Relaxed point defects in NaBSi3O8 (P-1)

Each is one defect in a periodic cell, named by the atoms that it adds and removes. Nearby atoms may have rearranged, and its site needn't be the most stable one. Unless it was free, the lattice is the bulk crystal's, which may come from another functional.

Si in place of one O atom (B8Na8O63Si25, charge +1, atomic moments summing to 0.4 μB), loosely relaxed in r2SCAN+rVV10:
104
Lattice="8.6643 2.7582 -6.0788 1.8323 -9.2312 6.0996 0.0107 -10.1094 -6.0291" pbc="T T T"
O 7.711 -6.291 -9.788
O 5.647 -9.329 -8.591
O 8.371 -11.016 -8.318
Si 7.747 -6.139 -8.188
O 9.268 -6.517 -7.718
O 7.488 -4.641 -7.656
O 9.846 -13.704 -7.536
O 6.73 -7.179 -7.474
B 9.422 -10.577 -7.366
O 9.507 -9.106 -7.355
B 6.16 -4.136 -7.412
Si 5.637 -8.346 -7.311
O 4.162 -7.672 -7.178
O 8.479 -1.294 -7.219
Na 6.697 -11.504 -6.759
O 6.054 -9.264 -6.073
O 5.601 -4.614 -6.088
O 9.125 -15.648 -5.999
O 8.919 -10.964 -6.022
Na 8.288 -8.73 -5.426
Na 0.824 -8.899 -5.268
Na 5.941 -2.589 -5.062
O 3.315 -12.318 -4.873
O 7.462 -6.144 -4.861
O 2.51 -5.073 -4.936
Si 9.194 -11.909 -4.758
Si 1.771 -11.838 -4.826
Si 5.989 -5.482 -4.784
O 6.757 1.831 -4.77
B 8.581 -16.045 -4.68
O 8.025 -13.012 -4.682
B 5.653 -9.606 -4.699
O 5.722 -11.077 -4.635
O 4.858 -6.594 -4.573
B 3.082 -3.924 -4.484
O 7.25 -15.535 -4.434
O 5.462 -13.659 -4.393
O 9.714 -7.232 -4.448
O 8.481 -2.639 -4.386
O 6.804 -0.706 -4.372
O 4.311 -9.169 -4.349
O 2.322 -7.505 -4.201
Si 4.735 -12.221 -4.115
Si 1.556 -6.077 -4.065
Si 8.857 -5.885 -4.085
Si 5.905 0.639 -4.142
Si 7.002 -14.029 -3.939
Si 8.325 -1.108 -3.886
O 6.68 -8.981 -3.835
Si 3.924 -7.702 -3.829
O 1.548 -10.759 -3.631
O 9.169 -10.951 -3.456
O 6.034 -4.405 -3.537
O 3.392 -3.739 -3.193
O 4.435 -12.128 -2.518
O 8.653 -5.805 -2.487
O 1.423 -5.581 -2.549
O 7.038 -13.826 -2.335
Si 6.669 -8.845 -2.228
O 3.99 -7.432 -2.249
Si 2.236 -15.435 -2.123
Si 1.466 -10.604 -2.026
Si 4.605 -17.191 -1.868
Si 8.896 -10.738 -1.884
Si 5.84 -4.259 -1.92
Si 3.43 -2.758 -1.886
O 3.05 -1.208 -1.914
O 5.588 -9.893 -1.676
O 8.146 -9.298 -1.679
O 6.343 -7.382 -1.651
O 3.736 -15.839 -1.602
O 2.033 -13.932 -1.59
Si 4.38 -10.902 -1.455
O 2.938 -10.15 -1.509
O 5.025 -2.873 -1.527
B 1.81 -0.56 -1.456
O 3.8 -18.448 -1.321
B 5.007 -6.904 -1.328
O 4.978 -5.44 -1.306
Si 8.715 -4.718 -1.279
O 8 -11.896 -1.22
Si 1.279 -4.743 -1.165
O 7.272 -3.976 -1.225
Na 5.257 -14.263 -0.996
O 2.393 -3.576 -0.95
Na 9.568 -7.749 -0.776
Na 2.291 -7.893 -0.653
O 1.339 -0.959 -0.129
O 4.526 -7.279 0.01
O 1.579 -5.76 0.02
Si 4.587 -11.517 0.678
Na 3.881 -5.086 0.765
O 6.308 -8.865 1.226
O 1.966 -15.451 1.296
Si 4.871 -8.111 1.314
B 1.122 -6 1.396
O 0.761 -2.959 1.444
O 3.082 -11.585 1.464
O 3.598 -9.106 1.5
O 1.078 -7.443 1.469
Si 2.582 -10.204 2.138
O 2.173 -5.458 2.298
O 4.896 -7.108 2.576
O 2.546 -10.157 3.732

Si in place of one O atom (B8Na8O63Si25, charge +5, atomic moments summing to 0.6 μB), loosely relaxed in r2SCAN+rVV10:
104
Lattice="8.6643 2.7582 -6.0788 1.8323 -9.2312 6.0996 0.0107 -10.1094 -6.0291" pbc="T T T"
O 7.744 -6.319 -9.862
O 5.73 -9.525 -8.475
O 8.349 -11.056 -8.349
Si 7.913 -6.21 -8.265
O 4.585 -7.284 -7.609
O 7.499 -4.813 -7.618
O 9.542 -9.135 -7.485
O 7.158 -7.437 -7.48
B 9.404 -10.601 -7.436
Si 5.837 -8.314 -7.429
B 6.269 -4.131 -7.444
O 8.604 -1.123 -7.367
O 6.435 -2.708 -7.215
Na 6.708 -11.597 -6.927
O 2.843 -8.616 -6.424
O 8.871 -10.898 -6.062
O 5.575 -4.651 -6.104
O 5.859 -8.979 -5.932
Na 8.365 -8.68 -5.573
Na 0.547 -8.774 -5.47
Na 5.178 -2.124 -5.459
Si 3.461 -8.25 -4.967
Si 5.983 -5.655 -4.976
O 3.251 -12.55 -4.939
O 5.422 -11.012 -4.851
O 8.101 -13.056 -4.82
Si 1.76 -11.905 -4.776
Si 9.198 -11.863 -4.825
B 5.824 -9.711 -4.751
O 7.43 -6.248 -4.78
B 8.503 -16.094 -4.651
O 4.658 -6.831 -4.721
O 6.681 1.785 -4.668
O 5.543 -13.6 -4.453
O 9.744 -7.309 -4.468
O 8.533 -2.713 -4.36
O 6.759 -0.822 -4.409
O 7.226 -15.54 -4.297
Si 4.658 -12.283 -4.175
Si 8.932 -5.91 -4.167
O 2.18 -7.674 -4.138
O 2.771 -5.256 -4.074
Si 5.912 0.526 -4.073
Si 7.071 -13.98 -3.951
Si 1.427 -6.21 -3.869
O 3.547 -2.707 -3.898
Si 8.283 -1.193 -3.909
O 1.856 -10.759 -3.644
O 6.322 -9.114 -3.641
O 9.079 -10.972 -3.487
Si 4.026 -5.985 -3.362
O 5.449 -5.023 -3.4
O 4.46 -12.114 -2.581
O 8.78 -5.791 -2.573
O 7.111 -13.615 -2.38
O 1.056 -6.014 -2.33
Si 3.495 -2.7 -2.26
Si 2.298 -15.507 -2.08
O 3.946 -6.844 -2.051
Si 1.607 -10.634 -2.037
Si 6.541 -9.008 -2.016
Si 8.974 -10.736 -1.898
O 0.808 -9.24 -1.787
Si 5.903 -4.308 -1.805
O 5.043 -2.938 -1.802
Si 4.884 -16.992 -1.738
O 8.097 -9.36 -1.691
O 2.573 -3.894 -1.694
O 2.993 -1.276 -1.711
O 3.89 -15.729 -1.644
O 2.004 -14.008 -1.606
O 7.413 -3.869 -1.593
O 6.214 -7.537 -1.493
B 1.688 -1.023 -1.389
O 1.424 -16.639 -1.272
Si 4.397 -11.134 -1.296
O 3.028 -10.299 -1.306
O 5.647 -10.131 -1.263
Si 8.785 -4.746 -1.334
Si 1.28 -4.8 -1.242
Na 5.273 -14.013 -1.115
B 5.082 -6.831 -0.975
O 5.37 -5.402 -0.807
Na 2.274 -7.811 -0.711
Na 9.424 -7.805 -0.701
O 1.273 -0.964 -0.088
O 4.6 -12.118 -0.004
O 8.885 -5.639 -0.02
O 1.708 -5.496 0.114
O 4.488 -7.314 0.254
Na 3.856 -5.041 0.914
O 2.053 -15.275 1.207
O 1.052 -7.485 1.213
B 4.307 -12.031 1.338
O 3.687 -9.493 1.383
O 6.286 -8.981 1.36
B 1.162 -6.018 1.384
Si 4.806 -8.327 1.465
O 0.667 -2.934 1.454
O 3.014 -11.915 1.801
Si 2.577 -10.381 2.141
O 2.206 -5.682 2.375
O 4.626 -7.674 2.944
O 2.553 -10.1 3.755

Si in place of one O atom (B8Na8O63Si25, charge -1, atomic moments summing to 0.4 μB), loosely relaxed in r2SCAN+rVV10:
104
Lattice="8.6643 2.7582 -6.0788 1.8323 -9.2312 6.0996 0.0107 -10.1094 -6.0291" pbc="T T T"
O 7.801 -6.37 -9.785
O 5.733 -9.41 -8.61
O 8.379 -10.919 -8.431
Si 7.821 -6.213 -8.179
O 7.553 -4.718 -7.643
O 6.783 -7.245 -7.488
O 9.925 -13.679 -7.444
B 6.231 -4.187 -7.371
B 9.334 -10.621 -7.337
Si 5.714 -8.432 -7.312
O 8.468 -1.174 -7.292
O 4.227 -7.775 -7.217
O 9.405 -9.183 -7.059
Na 6.633 -11.469 -6.988
O 8.718 -11.18 -6.111
O 6.191 -9.342 -6.083
O 9.108 -15.661 -5.997
O 5.705 -4.564 -6.035
Na 5.207 -2.345 -5.255
Na 0.86 -8.71 -5.233
Na 8.333 -8.864 -5.133
O 3.303 -12.657 -4.794
Si 1.843 -11.872 -4.754
Si 9.109 -11.926 -4.757
O 5.919 -11.357 -4.794
B 5.698 -9.865 -4.772
O 7.537 -6.124 -4.819
Si 6.049 -5.463 -4.75
O 2.427 -4.549 -4.772
O 6.812 1.772 -4.791
B 8.632 -16.1 -4.661
O 4.943 -6.607 -4.597
O 8.125 -13.165 -4.524
O 6.797 -0.793 -4.464
Si 3.729 -9.667 -4.434
O 9.808 -7.227 -4.379
O 2.333 -7.063 -4.392
O 8.554 -2.683 -4.359
O 7.303 -15.636 -4.338
O 5.499 -13.789 -4.308
Si 5.953 0.578 -4.173
Si 4.77 -12.302 -4.12
Si 8.971 -5.845 -4.119
Si 1.532 -5.7 -4.124
Si 8.351 -1.123 -3.987
Si 7.022 -14.13 -3.837
O 6.6 -9.251 -3.753
Si 3.815 -7.538 -3.823
O 3.444 -2.626 -3.736
O 9.049 -10.864 -3.52
O 6.009 -4.439 -3.486
O 1.362 -11.177 -3.366
O 4.6 -12.187 -2.49
O 8.765 -5.679 -2.526
O 1.279 -5.566 -2.54
O 7.07 -13.932 -2.235
Si 6.541 -8.949 -2.175
O 3.857 -7.13 -2.237
Si 2.284 -15.412 -2.091
Si 3.472 -2.474 -2.132
Si 8.874 -10.714 -1.913
Si 5.856 -4.225 -1.895
Si 4.622 -17.185 -1.849
Si 1.453 -10.787 -1.823
O 6.222 -7.433 -1.747
O 5.008 -2.841 -1.666
O 3.825 -15.767 -1.616
O 1.988 -13.918 -1.573
O 0.675 -9.362 -1.592
O 8.057 -9.319 -1.627
O 3.195 -0.972 -1.63
O 5.5 -9.925 -1.416
O 2.439 -3.496 -1.412
O 8.075 -11.937 -1.263
Si 4.433 -11.116 -1.281
O 2.94 -10.481 -1.258
B 4.955 -6.853 -1.311
Si 8.756 -4.669 -1.257
B 1.867 -0.464 -1.321
O 3.706 -18.336 -1.223
Si 1.287 -4.61 -1.236
O 7.31 -3.91 -1.235
O 5.088 -5.396 -1.146
Na 5.284 -14.143 -0.765
Na 2.229 -7.783 -0.757
Na 9.689 -7.864 -0.739
O 4.496 -7.332 0.017
O 1.663 -5.53 0.023
O 1.346 -0.928 -0.026
O 4.805 -11.912 0.058
Na 3.88 -5.03 0.803
O 1.961 -15.232 1.235
O 6.344 -8.906 1.213
O 0.76 -3.03 1.242
Si 4.871 -8.209 1.296
O 1.163 -7.428 1.301
B 4.275 -12.329 1.372
O 3.72 -9.326 1.449
B 1.191 -5.961 1.368
O 2.949 -11.829 1.669
Si 2.679 -10.331 2.177
O 2.23 -5.517 2.337
O 4.846 -7.237 2.591
O 2.703 -10.162 3.776

Si in place of one O atom (B8Na8O63Si25, charge -3, atomic moments summing to 0.4 μB), loosely relaxed in r2SCAN+rVV10:
104
Lattice="8.6643 2.7582 -6.0788 1.8323 -9.2312 6.0996 0.0107 -10.1094 -6.0291" pbc="T T T"
O 7.782 -6.345 -9.77
O 5.732 -9.37 -8.655
O 8.381 -10.902 -8.439
Si 7.808 -6.202 -8.162
O 7.564 -4.712 -7.598
O 9.937 -13.653 -7.47
O 6.764 -7.235 -7.483
B 9.35 -10.627 -7.355
B 6.232 -4.177 -7.356
Si 5.707 -8.439 -7.325
O 8.406 -1.132 -7.326
O 4.221 -7.79 -7.224
O 9.397 -9.194 -7.056
Na 6.683 -11.517 -7.032
O 6.21 -9.392 -6.155
O 8.795 -11.241 -6.129
O 9.097 -15.596 -5.998
O 5.703 -4.531 -5.999
Na 5.091 -2.16 -5.427
Na 8.357 -8.946 -5.114
Na 0.952 -8.79 -5.141
O 5.927 -11.454 -4.95
B 5.689 -9.984 -4.873
O 3.29 -12.747 -4.774
Si 9.179 -11.976 -4.76
Si 1.961 -11.711 -4.772
O 7.511 -6.12 -4.812
O 6.792 1.819 -4.831
B 8.612 -16.054 -4.669
Si 5.99 -5.512 -4.745
O 2.422 -4.609 -4.727
O 4.939 -6.709 -4.649
O 8.145 -13.164 -4.492
O 6.825 -0.742 -4.493
O 9.796 -7.214 -4.433
O 7.289 -15.6 -4.34
O 5.482 -13.734 -4.256
Si 3.716 -9.88 -4.35
O 8.567 -2.626 -4.345
O 2.438 -7.181 -4.239
Si 8.955 -5.833 -4.15
Si 5.957 0.613 -4.21
Si 4.707 -12.171 -4.067
Si 1.608 -5.824 -4.072
Si 8.398 -1.043 -4.014
Si 6.989 -14.094 -3.825
O 6.626 -9.447 -3.845
O 3.444 -2.642 -3.761
O 9.118 -10.882 -3.556
Si 3.997 -7.742 -3.641
O 1.269 -11.123 -3.371
O 5.934 -4.551 -3.432
O 8.785 -5.653 -2.549
O 1.232 -5.597 -2.513
O 4.666 -12.354 -2.39
Si 6.293 -8.91 -2.325
O 7.103 -13.972 -2.212
O 3.882 -6.918 -2.184
Si 3.448 -2.475 -2.159
Si 2.305 -15.404 -2.122
Si 8.796 -10.658 -1.975
Si 5.847 -4.222 -1.863
Si 4.612 -17.207 -1.83
Si 1.436 -10.786 -1.826
O 7.943 -9.292 -1.765
O 4.986 -2.837 -1.692
O 3.129 -0.974 -1.684
O 3.835 -15.772 -1.63
O 2.007 -13.904 -1.627
O 0.655 -9.36 -1.559
O 6.242 -7.414 -1.61
O 2.4 -3.499 -1.468
O 8.063 -11.926 -1.308
Si 4.416 -11.167 -1.309
O 5.529 -10.005 -1.337
Si 1.223 -4.581 -1.255
Si 8.764 -4.636 -1.281
O 7.333 -3.846 -1.301
B 1.798 -0.465 -1.338
O 3.669 -18.33 -1.204
O 2.915 -10.541 -1.222
B 4.977 -6.794 -1.234
O 5.182 -5.351 -0.972
Na 5.274 -14.128 -0.779
Na 9.591 -7.869 -0.8
Na 2.184 -7.667 -0.847
O 1.245 -0.97 -0.1
O 1.626 -5.477 0.017
O 4.735 -11.964 0.068
O 4.443 -7.317 0.06
Na 3.846 -4.895 0.819
O 6.341 -8.905 1.203
O 2.023 -15.336 1.258
Si 4.857 -8.226 1.296
O 1.121 -7.405 1.254
O 0.812 -2.947 1.259
B 4.254 -12.377 1.375
O 3.732 -9.375 1.422
B 1.177 -5.931 1.351
O 2.926 -11.865 1.706
Si 2.658 -10.344 2.144
O 2.247 -5.549 2.315
O 4.832 -7.298 2.618
O 2.636 -10.107 3.729

Si in place of one Na atom (B8Na7O64Si25, charge +3), loosely relaxed in r2SCAN+rVV10:
104
Lattice="8.6643 2.7582 -6.0788 1.8323 -9.2312 6.0996 0.0107 -10.1094 -6.0291" pbc="T T T"
O 8.257 -6.175 -9.956
O 5.764 -9.269 -8.584
O 8.246 -11.057 -8.361
Si 7.975 -6.108 -8.203
O 7.607 -4.62 -7.8
O 6.794 -7.109 -7.745
O 9.875 -13.501 -7.588
B 9.294 -10.542 -7.46
O 9.238 -9.087 -7.373
B 6.276 -4.151 -7.391
Si 5.664 -8.233 -7.343
O 8.528 -1.133 -7.301
O 4.128 -7.639 -7.197
Na 6.466 -11.291 -6.935
O 8.956 -11.017 -6.081
O 5.795 -4.687 -6.091
O 9.478 -15.334 -5.965
O 6.053 -9.05 -6.019
Si 0.441 -8.176 -5.254
Na 8.248 -8.779 -5.236
Na 5.258 -2.385 -5.236
O 3.288 -12.553 -4.818
Si 9.158 -11.919 -4.815
O 5.544 -11.059 -4.822
O 7.51 -6.292 -4.752
O 6.937 1.916 -4.817
B 8.772 -16.018 -4.704
O 8.052 -13.038 -4.705
Si 1.806 -11.909 -4.721
B 5.525 -9.581 -4.704
Si 6.06 -5.518 -4.742
O 4.806 -6.534 -4.507
O 6.743 -0.662 -4.476
O 5.542 -13.689 -4.401
O 4.183 -9.118 -4.393
O 9.842 -7.295 -4.402
O 8.474 -2.655 -4.416
O 7.56 -15.489 -4.301
O 2.225 -7.414 -4.222
Si 5.966 0.74 -4.152
Si 4.739 -12.266 -4.131
Si 1.584 -5.894 -4.093
Si 8.966 -5.941 -4.101
Si 7.054 -14.004 -3.878
Si 8.234 -1.138 -3.941
Si 3.892 -7.672 -3.776
O 3.514 -2.994 -3.765
O 6.486 -9.125 -3.693
O 9.265 -11.037 -3.486
O 1.727 -10.845 -3.511
O 6.139 -4.48 -3.495
O 1.253 -5.634 -2.581
O 4.559 -12.125 -2.534
O 8.878 -5.785 -2.466
Si 2.257 -15.238 -2.269
O 7.097 -13.788 -2.294
O 3.92 -7.486 -2.17
Si 3.55 -2.702 -2.188
Si 6.542 -8.973 -2.084
Si 1.539 -10.725 -1.903
Si 8.938 -10.744 -1.906
Si 5.885 -4.347 -1.907
O 1.946 -13.74 -1.795
O 3.779 -15.553 -1.726
O 8.104 -9.354 -1.721
O 5.078 -2.934 -1.665
O 3.151 -1.181 -1.736
Si 4.41 -17.047 -1.559
O 0.775 -9.293 -1.601
O 6.254 -7.497 -1.497
Si 8.827 -4.592 -1.394
O 2.497 -3.636 -1.373
B 1.833 -1.021 -1.378
O 5.563 -10.009 -1.323
O 4.973 -5.489 -1.273
Si 1.277 -4.689 -1.261
O 8.134 -11.922 -1.186
Si 4.456 -11.164 -1.229
O 2.96 -10.532 -1.169
B 4.951 -6.949 -1.186
O 7.316 -4.128 -1.151
Na 5.371 -14.144 -0.839
Na 9.653 -7.956 -0.809
Na 2.31 -7.889 -0.566
O 3.355 -17.66 -0.362
O 1.4 -1.02 -0.076
O 1.563 -5.655 -0.038
O 4.808 -12.06 0.055
O 4.43 -7.222 0.22
Na 3.786 -4.907 0.64
O 1.978 -15.696 1.186
O 4.132 -14.004 1.179
B 4.288 -12.513 1.341
O 6.318 -8.617 1.336
B 1.102 -5.979 1.319
O 3.774 -9.471 1.374
O 1.064 -7.451 1.36
O 0.676 -2.935 1.442
Si 4.756 -8.185 1.482
O 3.014 -11.955 1.747
Si 2.709 -10.427 2.117
O 2.186 -5.458 2.199
O 4.418 -7.615 3
O 2.692 -10.167 3.754

Si in place of one Na atom (B8Na7O64Si25, charge +2, atomic moments summing to 0.6 μB), loosely relaxed in r2SCAN+rVV10:
104
Lattice="8.6643 2.7582 -6.0788 1.8323 -9.2312 6.0996 0.0107 -10.1094 -6.0291" pbc="T T T"
O 7.653 -6.474 -9.631
O 5.736 -9.246 -8.562
O 8.277 -11.065 -8.354
Si 7.802 -6.174 -8.025
O 7.565 -4.642 -7.641
B 9.318 -10.562 -7.432
B 6.239 -4.126 -7.368
O 9.243 -9.104 -7.305
O 6.731 -7.142 -7.297
O 8.558 -1.215 -7.323
Si 5.623 -8.313 -7.238
O 4.14 -7.635 -7.18
Na 6.61 -11.449 -6.784
O 9.578 -15.269 -6.086
O 8.968 -11.109 -6.086
O 5.697 -4.567 -6.058
O 5.996 -9.256 -6.009
Na 8.216 -8.727 -5.275
Na 5.173 -2.328 -5.294
O 3.235 -12.508 -4.802
Si 9.222 -12.023 -4.819
O 7.603 -6.081 -4.844
Si 6.112 -5.425 -4.766
O 6.681 1.803 -4.805
O 8.081 -13.133 -4.671
Si 1.736 -11.891 -4.711
O 5.567 -11.12 -4.688
B 5.545 -9.652 -4.654
O 5.025 -6.59 -4.535
O 5.485 -13.687 -4.368
O 2.49 -7.261 -4.351
O 9.798 -7.274 -4.374
O 8.56 -2.686 -4.42
O 6.713 -0.8 -4.395
B 8.436 -16.234 -4.26
O 7.231 -15.593 -4.334
O 4.24 -9.138 -4.309
Si 1.634 -5.903 -4.169
Si 4.673 -12.287 -4.072
Si 9.024 -5.851 -4.11
Si 5.876 0.562 -4.104
Si 7 -14.039 -3.871
Si 8.25 -1.187 -3.925
Si 4.014 -7.629 -3.806
O 3.493 -2.921 -3.754
O 6.566 -9.137 -3.72
O 9.289 -11.095 -3.508
O 1.64 -10.857 -3.485
O 6.133 -4.405 -3.504
O 1.313 -5.68 -2.633
O 4.473 -12.167 -2.476
O 8.834 -5.704 -2.493
Si 2.334 -15.157 -2.337
O 7.094 -13.844 -2.287
O 4.037 -7.42 -2.2
Si 3.54 -2.681 -2.171
Si 6.6 -8.994 -2.113
Si 8.97 -10.769 -1.94
Si 1.471 -10.702 -1.884
Si 5.946 -4.28 -1.912
O 3.876 -15.461 -1.843
O 1.984 -13.69 -1.798
Si 4.496 -16.967 -1.72
O 1.275 -16.191 -1.659
O 8.157 -9.367 -1.732
O 3.102 -1.179 -1.691
O 0.678 -9.3 -1.568
O 5.07 -2.908 -1.643
O 6.365 -7.515 -1.516
O 5.552 -10.002 -1.401
Si 8.892 -4.5 -1.415
O 2.523 -3.671 -1.385
B 1.784 -0.99 -1.353
O 5.13 -5.476 -1.252
Si 1.313 -4.745 -1.313
O 8.081 -11.9 -1.242
Si 4.406 -11.116 -1.238
O 2.922 -10.454 -1.202
B 5.066 -6.942 -1.223
O 7.383 -3.963 -1.204
Na 9.415 -7.619 -0.872
Na 5.342 -14.056 -0.816
O 3.443 -17.684 -0.69
Na 2.351 -7.905 -0.656
O 1.615 -5.708 -0.089
O 1.334 -0.98 -0.055
O 4.763 -11.949 0.082
O 4.538 -7.265 0.152
Si 2.404 -17.569 0.559
Na 3.872 -4.945 0.578
O 2.047 -15.7 1.134
O 4.128 -13.921 1.167
B 1.213 -5.955 1.297
B 4.258 -12.458 1.356
O 3.676 -9.414 1.363
O 6.254 -8.923 1.354
Si 4.778 -8.234 1.409
O 1.267 -7.423 1.425
O 0.616 -2.928 1.426
O 2.979 -11.919 1.777
Si 2.663 -10.397 2.139
O 2.275 -5.317 2.116
O 4.564 -7.501 2.845
O 2.653 -10.127 3.77

Si in place of one B atom (B7Na8O64Si25, charge +1), loosely relaxed in r2SCAN+rVV10:
104
Lattice="8.6643 2.7582 -6.0788 1.8323 -9.2312 6.0996 0.0107 -10.1094 -6.0291" pbc="T T T"
O 7.841 -6.378 -9.818
O 5.692 -9.344 -8.66
O 8.3 -11.085 -8.362
Si 7.861 -6.162 -8.222
O 7.561 -4.667 -7.712
O 6.804 -7.176 -7.52
O 9.86 -13.65 -7.443
B 9.295 -10.607 -7.374
Si 5.682 -8.302 -7.443
B 6.234 -4.174 -7.389
O 9.308 -9.137 -7.332
O 4.205 -7.66 -7.266
O 8.512 -1.233 -7.271
Na 6.642 -11.591 -6.89
O 6.082 -9.217 -6.152
O 5.728 -4.62 -6.067
O 9.143 -15.671 -6.009
O 8.753 -11.013 -6.039
Na 0.859 -8.759 -5.273
Na 8.415 -8.775 -5.252
Na 5.216 -2.413 -5.215
O 3.217 -12.64 -4.794
Si 1.756 -11.905 -4.75
O 5.493 -11.267 -4.756
O 7.576 -6.165 -4.829
Si 6.103 -5.479 -4.775
O 2.438 -4.637 -4.763
O 6.825 1.766 -4.815
B 8.662 -16.104 -4.686
Si 9.122 -11.882 -4.74
Si 5.533 -9.659 -4.706
O 8.007 -13.039 -4.597
O 4.996 -6.654 -4.616
O 7.342 -15.606 -4.353
O 2.363 -7.187 -4.392
O 9.847 -7.25 -4.365
O 8.527 -2.694 -4.415
O 6.726 -0.826 -4.429
O 5.471 -13.818 -4.314
O 4.084 -9.075 -4.341
Si 5.932 0.587 -4.218
Si 4.632 -12.457 -4.053
Si 9.009 -5.866 -4.113
Si 1.542 -5.791 -4.12
Si 7.034 -14.111 -3.858
Si 3.862 -7.523 -3.862
Si 8.255 -1.185 -3.934
O 6.634 -9.117 -3.654
O 3.451 -2.694 -3.725
O 1.747 -10.898 -3.481
O 9.05 -10.867 -3.468
O 6.026 -4.476 -3.505
O 4.468 -12.179 -2.482
O 1.363 -5.657 -2.525
O 8.78 -5.713 -2.523
O 7.061 -13.886 -2.264
O 3.929 -7.375 -2.274
Si 2.232 -15.392 -2.083
Si 3.485 -2.507 -2.125
Si 6.595 -8.938 -2.014
Si 4.589 -17.152 -1.877
Si 1.511 -10.718 -1.895
Si 8.904 -10.74 -1.857
Si 5.824 -4.29 -1.912
O 5.017 -2.889 -1.655
O 3.769 -15.761 -1.609
O 1.951 -13.89 -1.572
O 0.711 -9.311 -1.639
O 6.268 -7.435 -1.595
O 3.245 -0.998 -1.612
O 5.501 -9.98 -1.464
O 8.098 -9.338 -1.538
O 2.438 -3.509 -1.401
B 4.943 -6.912 -1.288
Si 8.742 -4.694 -1.263
B 1.921 -0.478 -1.327
O 3.769 -18.348 -1.211
O 8.056 -11.934 -1.224
Si 4.414 -11.144 -1.225
O 2.942 -10.47 -1.169
O 4.965 -5.455 -1.242
Si 1.328 -4.663 -1.245
O 7.261 -4.016 -1.203
Na 9.701 -7.8 -0.775
Na 5.315 -14.217 -0.745
Na 2.213 -7.774 -0.737
O 4.43 -7.35 0.015
O 1.698 -5.542 0.039
O 1.413 -0.899 -0.001
O 4.82 -11.979 0.071
Na 3.902 -5.178 0.822
O 6.33 -8.871 1.159
O 1.942 -15.29 1.274
Si 4.845 -8.219 1.294
O 1.183 -7.431 1.323
B 4.287 -12.401 1.392
B 1.186 -5.962 1.366
O 0.617 -2.925 1.416
O 3.755 -9.384 1.461
O 2.964 -11.888 1.681
Si 2.712 -10.381 2.191
O 2.188 -5.474 2.346
O 4.806 -7.213 2.564
O 2.755 -10.189 3.79

B in place of one O atom (B9Na8O63Si24, charge +1), loosely relaxed in r2SCAN+rVV10:
104
Lattice="8.6643 2.7582 -6.0788 1.8323 -9.2312 6.0996 0.0107 -10.1094 -6.0291" pbc="T T T"
O 7.808 -6.466 -9.763
O 5.668 -9.241 -8.767
O 8.334 -11.026 -8.401
Si 7.838 -6.216 -8.172
O 7.563 -4.707 -7.692
O 9.888 -13.611 -7.402
B 9.331 -10.604 -7.385
Si 5.679 -8.364 -7.446
O 6.81 -7.234 -7.4
B 6.259 -4.161 -7.374
O 9.334 -9.142 -7.269
O 8.496 -1.171 -7.331
O 4.201 -7.732 -7.207
Na 6.781 -11.718 -6.999
O 6.061 -9.507 -6.334
O 8.796 -11.094 -6.081
O 9.151 -15.597 -5.972
O 5.812 -4.495 -6.004
B 5.31 -10.1 -5.34
Na 5.132 -2.311 -5.34
O 5.395 -11.452 -5.233
Na 8.302 -8.862 -5.187
Na 0.842 -8.779 -5.238
O 6.8 1.776 -4.928
O 7.54 -6.203 -4.771
B 8.644 -16.101 -4.688
O 3.165 -12.724 -4.734
Si 1.736 -11.929 -4.746
Si 9.128 -11.905 -4.741
O 4.885 -6.498 -4.691
Si 6.106 -5.434 -4.746
O 2.394 -4.7 -4.681
O 7.978 -13.015 -4.51
O 6.696 -0.81 -4.453
O 9.817 -7.264 -4.351
O 8.494 -2.689 -4.397
O 7.332 -15.599 -4.332
O 2.384 -7.276 -4.298
Si 5.912 0.618 -4.291
O 5.454 -13.827 -4.224
Si 4.641 -12.434 -4.162
B 4.992 -9.082 -4.092
Si 1.528 -5.881 -4.053
Si 8.992 -5.871 -4.101
Si 8.228 -1.167 -3.958
Si 7.02 -14.118 -3.794
Si 3.936 -7.453 -3.751
O 3.427 -2.684 -3.816
O 1.73 -10.924 -3.47
O 9.048 -10.792 -3.543
O 6.226 -9.142 -3.452
O 6.038 -4.536 -3.415
O 4.634 -11.832 -2.682
O 1.286 -5.725 -2.468
O 8.807 -5.672 -2.505
O 7.061 -13.944 -2.188
O 3.905 -7.054 -2.195
Si 3.482 -2.509 -2.206
Si 2.258 -15.387 -2.08
Si 4.59 -17.177 -1.853
Si 1.514 -10.73 -1.874
Si 8.892 -10.691 -1.927
Si 6.499 -8.906 -1.844
Si 5.845 -4.253 -1.849
O 5.016 -2.855 -1.733
O 3.232 -1.004 -1.672
O 3.792 -15.768 -1.597
O 1.993 -13.865 -1.616
O 0.707 -9.33 -1.62
O 8.06 -9.3 -1.606
O 6.224 -7.386 -1.463
O 2.446 -3.537 -1.491
O 8.079 -11.917 -1.315
Si 1.3 -4.643 -1.255
B 1.914 -0.498 -1.347
O 3.738 -18.366 -1.215
Si 4.432 -11.142 -1.224
O 2.961 -10.465 -1.194
B 4.92 -6.791 -1.161
Si 8.764 -4.648 -1.247
O 7.3 -3.927 -1.196
O 5.529 -9.962 -1.108
O 5.057 -5.352 -1.011
Na 9.713 -7.794 -0.808
Na 2.126 -7.665 -0.798
Na 5.429 -14.42 -0.555
O 4.719 -12.176 -0.038
O 1.453 -0.908 0
O 4.338 -7.314 0.076
O 1.657 -5.475 0.064
Na 3.856 -5.15 0.908
O 6.3 -8.84 1.124
O 1.927 -15.373 1.332
Si 4.808 -8.217 1.314
O 1.119 -7.431 1.278
O 0.564 -2.917 1.348
B 4.237 -12.466 1.355
B 1.147 -5.96 1.37
O 3.739 -9.399 1.482
O 2.932 -11.906 1.643
Si 2.688 -10.408 2.183
O 2.164 -5.525 2.361
O 4.814 -7.227 2.594
O 2.739 -10.228 3.788
